Relaxed crystal structures

SrLaN4 (C2), relaxed in r2SCAN:
{"group": "C2", "cell": {"a": 6.657, "b": 4.141, "c": 6.716, "beta": 104.33}, "sites": [["Sr", "2a", 0, 0, 0], ["La", "2b", 0, 0.4055, 0.5], ["N", "4c", 0.197, 0.8349, 0.6942], ["N", "4c", 0.2011, 0.5645, 0.2064]]}

SrLaN4 (P4/mmm), relaxed in r2SCAN:
{"group": "P4/mmm", "cell": {"a": 3.755, "c": 6.292}, "sites": [["Sr", "1a", 0, 0, 0], ["La", "1d", 0.5, 0.5, 0.5], ["N", "2g", 0, 0, 0.3966], ["N", "2h", 0.5, 0.5, 0.0995]]}

YZr5N6 (P-3m1), relaxed in r2SCAN:
{"group": "P-3m1", "cell": {"a": 3.273, "c": 16.046}, "sites": [["Y", "1a", 0, 0, 0], ["Zr", "2d", "1/3", "2/3", 0.1727], ["Zr", "2d", "1/3", "2/3", 0.6638], ["Zr", "1b", 0, 0, 0.5], ["N", "2d", "1/3", "2/3", 0.9077], ["N", "2c", 0, 0, 0.2541], ["N", "2d", "1/3", "2/3", 0.4182]]}
